Relaxed structures from a DFT study of NH3 adsorbed on Cu(111)

They can include metastable forms and reference structures, such as a clean host or a free molecule. Learned potentials proposed many of the starting structures, and made any amorphous part.

A slab (Cu64H3N), relaxed in rev-vdW-DF2 with the first 32 atoms held:
68
Lattice="10.2041 0 0 -5.102 8.837 0 0 0 22.5" pbc="T T F"
Cu 1.276 0.736 6
Cu 3.826 0.736 6
Cu 6.378 0.736 6
Cu 8.929 0.736 6
Cu 0 2.946 6
Cu 2.551 2.946 6
Cu 5.102 2.946 6
Cu 7.653 2.946 6
Cu -1.276 5.155 6
Cu 1.275 5.155 6
Cu 3.826 5.155 6
Cu 6.378 5.155 6
Cu -2.551 7.364 6
Cu 0 7.364 6
Cu 2.551 7.364 6
Cu 5.102 7.364 6
Cu 0 0 8.083
Cu 2.551 0 8.083
Cu 5.102 0 8.083
Cu 7.653 0 8.083
Cu -1.276 2.209 8.083
Cu 1.275 2.209 8.083
Cu 3.826 2.209 8.083
Cu 6.378 2.209 8.083
Cu -2.551 4.418 8.083
Cu 0 4.418 8.083
Cu 2.551 4.418 8.083
Cu 5.102 4.418 8.083
Cu -3.827 6.628 8.083
Cu -1.276 6.628 8.083
Cu 1.276 6.628 8.083
Cu 3.826 6.628 8.083
Cu -0.034 1.495 10.14
Cu 7.622 1.494 10.14
Cu -1.309 3.701 10.148
Cu 1.239 3.7 10.14
Cu 3.794 3.701 10.143
Cu 6.348 3.701 10.142
Cu -2.582 5.907 10.142
Cu -0.034 5.908 10.141
Cu 2.518 5.91 10.149
Cu -3.86 8.12 10.143
Cu 1.243 8.119 10.142
Cu 3.794 8.12 10.149
Cu 2.536 1.481 10.179
Cu 5.05 1.483 10.179
Cu 5.069 5.91 10.151
Cu -1.31 8.14 10.179
Cu 1.209 0.755 12.186
Cu 6.365 0.756 12.184
Cu 8.889 0.761 12.214
Cu -0.041 2.969 12.207
Cu 2.501 2.994 12.184
Cu 5.072 2.992 12.185
Cu 7.615 2.969 12.21
Cu -1.314 5.176 12.21
Cu 1.235 5.177 12.214
Cu 3.786 5.182 12.215
Cu 6.339 5.177 12.216
Cu -2.606 7.366 12.184
Cu -0.023 7.365 12.186
Cu 2.515 7.385 12.212
Cu 5.059 7.386 12.215
Cu 3.789 0.758 12.369
N 3.783 0.762 14.472
H 3.049 0.145 14.833
H 4.682 0.437 14.838
H 3.613 1.705 14.832
